Relaxed structures: P4/nmm ThOTe(001) on Pn-3m Cu2O(110)

3 cells of ThOTe(001) on 2 of Cu2O(110), with [100] along [001]; the film is strained by +2.6% and −3.2% in the plane and +0.9% along its normal. The learned potential PET-MAD placed the film on the substrate, for up to three pairs of terminations. DFT then relaxed up to 6 Å on each side of the interface, with the rest of the substrate held and the rest of the film rigid, and the same atoms of each slab alone.

The interface (64 Cu, 50 O, 18 Te and 18 Th atoms), relaxed in r2SCAN+rVV10:
150
Lattice="4.2398 0 0 0 11.9919 0 0 0 60.48" pbc="T T F"
Cu 1.817 3.002 7.45
Cu 1.817 8.998 7.45
O 2.245 0.005 8.132
O 0.049 3.002 8.103
O 2.245 6.001 8.132
O 0.049 8.998 8.103
Cu 3.363 1.411 8.261
Cu 3.365 4.595 8.265
Cu 3.363 7.407 8.261
Cu 3.365 10.591 8.265
Cu 1.143 0.005 9.579
Cu 1.143 6.001 9.579
Cu 0.923 2.997 9.766
Cu 0.923 8.993 9.766
O 0.05 0.005 11.079
Cu 3.24 1.518 11.122
O 2.153 3.004 11.146
Cu 3.244 4.486 11.117
O 0.05 6.001 11.079
Cu 3.24 7.514 11.122
O 2.153 9 11.146
Cu 3.244 10.482 11.117
Cu 1.06 0 12.601
Cu 1.06 2.998 12.601
Cu 1.06 5.996 12.601
Cu 1.06 8.994 12.601
O 2.12 0 14.1
Cu 3.18 1.499 14.1
O 0 2.998 14.1
Cu 3.18 4.497 14.1
O 2.12 5.996 14.1
Cu 3.18 7.495 14.1
O 0 8.994 14.1
Cu 3.18 10.493 14.1
Cu 1.06 0 15.599
Cu 1.06 2.998 15.599
Cu 1.06 5.996 15.599
Cu 1.06 8.994 15.599
O 0 0 17.098
Cu 3.18 1.499 17.098
O 2.12 2.998 17.098
Cu 3.18 4.497 17.098
O 0 5.996 17.098
Cu 3.18 7.495 17.098
O 2.12 8.994 17.098
Cu 3.18 10.493 17.098
Cu 1.06 0 18.597
Cu 1.06 2.998 18.597
Cu 1.06 5.996 18.597
Cu 1.06 8.994 18.597
O 2.12 0 20.096
Cu 3.18 1.499 20.096
O 0 2.998 20.096
Cu 3.18 4.497 20.096
O 2.12 5.996 20.096
Cu 3.18 7.495 20.096
O 0 8.994 20.096
Cu 3.18 10.493 20.096
Cu 1.06 0 21.595
Cu 1.06 2.998 21.595
Cu 1.06 5.996 21.595
Cu 1.06 8.994 21.595
O 0 0 23.094
Cu 3.18 1.499 23.094
O 2.12 2.998 23.094
Cu 3.18 4.497 23.094
O 0 5.996 23.094
Cu 3.18 7.495 23.094
O 2.12 8.994 23.094
Cu 3.18 10.493 23.094
Cu 1.06 0 24.593
Cu 1.06 2.998 24.593
Cu 1.06 5.996 24.593
Cu 1.06 8.994 24.593
O 2.202 0.001 26.013
Cu 3.226 1.528 26.031
Cu 3.228 10.468 26.034
O 0.011 3.05 26.085
Cu 3.17 4.532 26.092
O 2.068 6 26.121
Cu 3.172 7.466 26.095
O 0.016 8.947 26.088
Cu 1.004 0.005 27.405
Cu 1.133 3.091 27.548
Cu 1.138 8.911 27.551
Cu 1.157 6.001 27.734
Cu 3.166 1.572 28.823
Cu 3.169 10.438 28.824
O 4.148 0.01 28.885
O 2.232 3.108 28.977
Cu 3.36 4.55 28.991
Cu 3.362 7.455 28.992
O 2.238 8.9 28.98
O 0.235 6.002 29.339
Cu 1.448 0.01 29.953
Cu 1.78 6 30.487
Te 2.547 4 32.024
Te 2.547 7.999 32.025
Te 2.596 0.004 32.086
Th 0.465 2.023 33.646
Th 0.454 5.999 33.614
Th 0.464 9.976 33.646
O 0.435 0.003 34.859
O 2.566 2.002 34.893
O 0.443 3.998 34.879
O 2.568 5.999 34.918
O 0.443 8 34.879
O 2.566 9.995 34.893
Th 2.573 0.003 36.207
Th 2.572 4.01 36.199
Th 2.572 7.988 36.199
Te 0.451 2.002 37.657
Te 0.451 5.999 37.657
Te 0.451 9.996 37.657
Te 2.57 0.003 39.812
Te 2.57 4 39.812
Te 2.57 7.998 39.812
Th 0.452 2.001 41.311
Th 0.452 5.998 41.311
Th 0.452 9.996 41.311
O 0.452 0.003 42.592
O 2.571 2.001 42.616
O 0.452 4 42.592
O 2.571 5.998 42.616
O 0.452 7.997 42.592
O 2.571 9.996 42.616
Th 2.571 0.003 43.897
Th 2.571 4 43.897
Th 2.571 7.997 43.897
Te 0.451 2.002 45.395
Te 0.451 5.999 45.395
Te 0.451 9.996 45.395
Te 2.57 0.003 47.551
Te 2.57 4 47.551
Te 2.57 7.998 47.551
Th 0.449 2.002 49.024
Th 0.449 5.999 49.024
Th 0.449 9.997 49.024
O 0.452 0.003 50.288
O 2.572 2.001 50.316
O 0.452 4 50.288
O 2.572 5.998 50.316
O 0.452 7.997 50.288
O 2.572 9.995 50.316
Th 2.567 0.003 51.559
Th 2.567 4.001 51.559
Th 2.567 7.998 51.559
Te 0.449 2.003 53.11
Te 0.449 6.001 53.11
Te 0.449 9.998 53.11

The strained slab of P4/nmm ThOTe(001) alone (18 O, 18 Te and 18 Th atoms), relaxed in r2SCAN+rVV10:
54
Lattice="4.2398 0 0 0 11.9919 0 0 0 34.56" pbc="T T F"
Te 2.615 0.002 6.693
Te 2.615 3.999 6.693
Te 2.615 7.997 6.693
Th 0.494 2.001 8.279
Th 0.494 5.998 8.279
Th 0.494 9.996 8.279
O 0.496 0.002 9.547
O 0.496 3.999 9.547
O 0.496 7.996 9.547
O 2.617 2.001 9.581
O 2.617 5.998 9.581
O 2.617 9.996 9.581
Th 2.615 0.003 10.844
Th 2.615 4 10.844
Th 2.615 7.997 10.844
Te 0.496 2.001 12.334
Te 0.496 5.999 12.334
Te 0.496 9.996 12.334
Te 2.616 0.003 14.49
Te 2.616 4 14.49
Te 2.616 7.997 14.49
Th 0.497 2.001 15.988
Th 0.497 5.998 15.988
Th 0.497 9.995 15.988
O 0.497 0.002 17.27
O 2.617 2.001 17.293
O 0.497 3.999 17.27
O 2.617 5.998 17.293
O 0.497 7.997 17.27
O 2.617 9.995 17.293
Th 2.617 0.002 18.574
Th 2.617 4 18.574
Th 2.617 7.997 18.574
Te 0.496 2.001 20.073
Te 0.496 5.999 20.073
Te 0.496 9.996 20.073
Te 2.616 0.003 22.228
Te 2.616 4 22.228
Te 2.616 7.997 22.228
Th 0.495 2.002 23.701
Th 0.495 5.999 23.701
Th 0.495 9.996 23.701
O 0.498 0.002 24.965
O 2.617 2 24.993
O 0.498 4 24.965
O 2.617 5.997 24.993
O 0.498 7.997 24.965
O 2.617 9.995 24.993
Th 2.613 0.003 26.236
Th 2.613 4 26.236
Th 2.613 7.997 26.236
Te 0.494 2.003 27.788
Te 0.494 6 27.788
Te 0.494 9.997 27.788
